Relaxed structures: RbInO2

A uniaxial stress strained RbInO2 along [0001]. Positive strain is tensile. Indices refer to the conventional cell of the ordered crystal (R-3m). The atoms and the rest of the lattice relaxed, so that the only stress is the imposed one.

RbInO2 (R-3m), relaxed in PBEsol (Quantum ESPRESSO):
{"group": "R-3m", "cell": {"a": 3.339, "c": 18.998}, "sites": [["In", "3b", 0, 0, 0.5], ["O", "6c", 0, 0, 0.2257], ["Rb", "3a", 0, 0, 0]]}

RbInO2 (R-3m), relaxed in BEEF-vdW (VASP):
{"group": "R-3m", "cell": {"a": 3.419, "c": 19.459}, "sites": [["In", "3b", 0, 0, 0.5], ["O", "6c", 0, 0, 0.2253], ["Rb", "3a", 0, 0, 0]]}

RbInO2 (R-3m), relaxed in LDA (SIESTA):
{"group": "R-3m", "cell": {"a": 3.32, "c": 18.672}, "sites": [["In", "3b", 0, 0, 0.5], ["O", "6c", 0, 0, 0.2266], ["Rb", "3a", 0, 0, 0]]}

RbInO2 (R-3m), -1.5% uniaxial strain along [0001], relaxed in r2SCAN (VASP):
{"group": "R-3m", "cell": {"a": 3.363, "c": 18.933}, "sites": [["In", "3b", 0, 0, 0.5], ["O", "6c", 0, 0, 0.2253], ["Rb", "3a", 0, 0, 0]]}

RbInO2 (R-3m), -1.5% uniaxial strain along [0001], relaxed in PBEsol (Quantum ESPRESSO):
{"group": "R-3m", "cell": {"a": 3.35, "c": 18.713}, "sites": [["In", "3b", 0, 0, 0.5], ["O", "6c", 0, 0, 0.2259], ["Rb", "3a", 0, 0, 0]]}

RbInO2 (R-3m), -1.5% uniaxial strain along [0001], relaxed in BEEF-vdW (VASP):
{"group": "R-3m", "cell": {"a": 3.428, "c": 19.168}, "sites": [["In", "3b", 0, 0, 0.5], ["O", "6c", 0, 0, 0.2255], ["Rb", "3a", 0, 0, 0]]}

RbInO2 (R-3m), -1.5% uniaxial strain along [0001], relaxed in r2SCAN+rVV10 (VASP):
{"group": "R-3m", "cell": {"a": 3.351, "c": 18.845}, "sites": [["In", "3b", 0, 0, 0.5], ["O", "6c", 0, 0, 0.2256], ["Rb", "3a", 0, 0, 0]]}

RbInO2 (R-3m), -1.5% uniaxial strain along [0001], relaxed in LDA (SIESTA):
{"group": "R-3m", "cell": {"a": 3.332, "c": 18.392}, "sites": [["In", "3b", 0, 0, 0.5], ["O", "6c", 0, 0, 0.2268], ["Rb", "3a", 0, 0, 0]]}

RbInO2 (R-3m), +1.5% uniaxial strain along [0001], relaxed in r2SCAN (VASP):
{"group": "R-3m", "cell": {"a": 3.344, "c": 19.51}, "sites": [["In", "3b", 0, 0, 0.5], ["O", "6c", 0, 0, 0.2249], ["Rb", "3a", 0, 0, 0]]}

RbInO2 (R-3m), +1.5% uniaxial strain along [0001], relaxed in PBEsol (Quantum ESPRESSO):
{"group": "R-3m", "cell": {"a": 3.33, "c": 19.283}, "sites": [["In", "3b", 0, 0, 0.5], ["O", "6c", 0, 0, 0.2255], ["Rb", "3a", 0, 0, 0]]}

RbInO2 (R-3m), +1.5% uniaxial strain along [0001], relaxed in BEEF-vdW (VASP):
{"group": "R-3m", "cell": {"a": 3.412, "c": 19.751}, "sites": [["In", "3b", 0, 0, 0.5], ["O", "6c", 0, 0, 0.225], ["Rb", "3a", 0, 0, 0]]}

RbInO2 (R-3m), +1.5% uniaxial strain along [0001], relaxed in r2SCAN+rVV10 (VASP):
{"group": "R-3m", "cell": {"a": 3.331, "c": 19.419}, "sites": [["In", "3b", 0, 0, 0.5], ["O", "6c", 0, 0, 0.2252], ["Rb", "3a", 0, 0, 0]]}

RbInO2 (R-3m), +1.5% uniaxial strain along [0001], relaxed in LDA (SIESTA):
{"group": "R-3m", "cell": {"a": 3.31, "c": 18.952}, "sites": [["In", "3b", 0, 0, 0.5], ["O", "6c", 0, 0, 0.2265], ["Rb", "3a", 0, 0, 0]]}

RbInO2 (R-3m), +3% uniaxial strain along [0001], relaxed in r2SCAN (VASP):
{"group": "R-3m", "cell": {"a": 3.336, "c": 19.798}, "sites": [["In", "3b", 0, 0, 0.5], ["O", "6c", 0, 0, 0.2246], ["Rb", "3a", 0, 0, 0]]}

RbInO2 (R-3m), +3% uniaxial strain along [0001], relaxed in PBEsol (Quantum ESPRESSO):
{"group": "R-3m", "cell": {"a": 3.322, "c": 19.568}, "sites": [["In", "3b", 0, 0, 0.5], ["O", "6c", 0, 0, 0.2252], ["Rb", "3a", 0, 0, 0]]}

RbInO2 (R-3m), +3% uniaxial strain along [0001], relaxed in BEEF-vdW (VASP):
{"group": "R-3m", "cell": {"a": 3.405, "c": 20.043}, "sites": [["In", "3b", 0, 0, 0.5], ["O", "6c", 0, 0, 0.2247], ["Rb", "3a", 0, 0, 0]]}

RbInO2 (R-3m), +3% uniaxial strain along [0001], relaxed in r2SCAN+rVV10 (VASP):
{"group": "R-3m", "cell": {"a": 3.323, "c": 19.706}, "sites": [["In", "3b", 0, 0, 0.5], ["O", "6c", 0, 0, 0.2249], ["Rb", "3a", 0, 0, 0]]}

RbInO2 (R-3m), +3% uniaxial strain along [0001], relaxed in LDA (SIESTA):
{"group": "R-3m", "cell": {"a": 3.301, "c": 19.232}, "sites": [["In", "3b", 0, 0, 0.5], ["O", "6c", 0, 0, 0.2262], ["Rb", "3a", 0, 0, 0]]}

RbInO2 (R-3m), +3% uniaxial strain along [0001], other dimensions held, relaxed in r2SCAN (VASP):
{"group": "R-3m", "cell": {"a": 3.353, "c": 19.798}, "sites": [["In", "3b", 0, 0, 0.5], ["O", "6c", 0, 0, 0.2244], ["Rb", "3a", 0, 0, 0]]}

RbInO2 (R-3m), +3% uniaxial strain along [0001], other dimensions held, relaxed in PBEsol (Quantum ESPRESSO):
{"group": "R-3m", "cell": {"a": 3.339, "c": 19.568}, "sites": [["In", "3b", 0, 0, 0.5], ["O", "6c", 0, 0, 0.225], ["Rb", "3a", 0, 0, 0]]}

RbInO2 (R-3m), +3% uniaxial strain along [0001], other dimensions held, relaxed in BEEF-vdW (VASP):
{"group": "R-3m", "cell": {"a": 3.419, "c": 20.043}, "sites": [["In", "3b", 0, 0, 0.5], ["O", "6c", 0, 0, 0.2246], ["Rb", "3a", 0, 0, 0]]}

RbInO2 (R-3m), +3% uniaxial strain along [0001], other dimensions held, relaxed in r2SCAN+rVV10 (VASP):
{"group": "R-3m", "cell": {"a": 3.34, "c": 19.706}, "sites": [["In", "3b", 0, 0, 0.5], ["O", "6c", 0, 0, 0.2247], ["Rb", "3a", 0, 0, 0]]}

RbInO2 (R-3m), +3% uniaxial strain along [0001], other dimensions held, relaxed in LDA (SIESTA):
{"group": "R-3m", "cell": {"a": 3.32, "c": 19.232}, "sites": [["In", "3b", 0, 0, 0.5], ["O", "6c", 0, 0, 0.226], ["Rb", "3a", 0, 0, 0]]}
